Relaxed crystal structures

Cu2HfO4 (I41/a), relaxed in r2SCAN+U:
{"group": "I4_1/a", "origin": 2, "cell": {"a": 5.463, "c": 9.453}, "sites": [["Hf", "4b", 0, 0.25, 0.625], ["Cu", "8c", 0, 0, 0], ["O", "16f", 0.318, 0.0904, 0.0677]]}

Cu2ZrO4 (I41/a), relaxed in r2SCAN+U:
{"group": "I4_1/a", "origin": 2, "cell": {"a": 5.483, "c": 9.487}, "sites": [["Zr", "4b", 0, 0.25, 0.625], ["Cu", "8c", 0, 0, 0], ["O", "16f", 0.3159, 0.0921, 0.068]]}

CuIrO2 (P63/mmc), relaxed in r2SCAN+U:
{"group": "P6_3/mmc", "cell": {"a": 3.189, "c": 11.142}, "sites": [["Cu", "2c", "1/3", "2/3", 0.25], ["Ir", "2a", 0, 0, 0], ["O", "4f", "1/3", "2/3", 0.0837]]}

Cu2ScO4 (C2/c), relaxed in r2SCAN+U:
{"group": "I2/a", "cell": {"a": 5.488, "b": 9.364, "c": 5.398, "beta": 92.94}, "sites": [["Sc", "4e", 0.25, 0.6233, 0], ["Cu", "4a", 0, 0, 0], ["Cu", "4d", 0.25, 0.25, 0.25], ["O", "8f", 0.0877, 0.0692, 0.3074], ["O", "8f", 0.9461, 0.3233, 0.3536]]}
